Relaxed crystal structures

CaHgO2 (P63/mmc), relaxed in r2SCAN+rVV10:
{"group": "P6_3/mmc", "cell": {"a": 3.546, "c": 12.458}, "sites": [["Hg", "2c", "1/3", "2/3", 0.25], ["Ca", "2a", 0, 0, 0], ["O", "4f", "1/3", "2/3", 0.0924]]}

HgCdO2 (P63/mmc), relaxed in r2SCAN+rVV10:
{"group": "P6_3/mmc", "cell": {"a": 3.457, "c": 12.463}, "sites": [["Hg", "2c", "1/3", "2/3", 0.25], ["Cd", "2a", 0, 0, 0], ["O", "4f", "1/3", "2/3", 0.0919]]}

MgHgO2 (P63/mmc), relaxed in r2SCAN+rVV10:
{"group": "P6_3/mmc", "cell": {"a": 3.178, "c": 12.016}, "sites": [["Hg", "2c", "1/3", "2/3", 0.25], ["Mg", "2a", 0, 0, 0], ["O", "4f", "1/3", "2/3", 0.0857]]}

HgZnO2 (P63/mmc), relaxed in r2SCAN+rVV10:
{"group": "P6_3/mmc", "cell": {"a": 3.183, "c": 12.075}, "sites": [["Hg", "2c", "1/3", "2/3", 0.25], ["Zn", "2a", 0, 0, 0], ["O", "4f", "1/3", "2/3", 0.0859]]}

CoAuO2 (P63/mmc), relaxed in r2SCAN+rVV10:
{"group": "P6_3/mmc", "cell": {"a": 2.87, "c": 12.145}, "sites": [["Au", "2c", "1/3", "2/3", 0.25], ["Co", "2a", 0, 0, 0], ["O", "4f", "1/3", "2/3", 0.078]]}

RbTlO2 (P63/mmc), relaxed in r2SCAN+rVV10:
{"group": "P6_3/mmc", "cell": {"a": 3.463, "c": 12.711}, "sites": [["Rb", "2c", "1/3", "2/3", 0.25], ["Tl", "2a", 0, 0, 0], ["O", "4f", "1/3", "2/3", 0.5928]]}
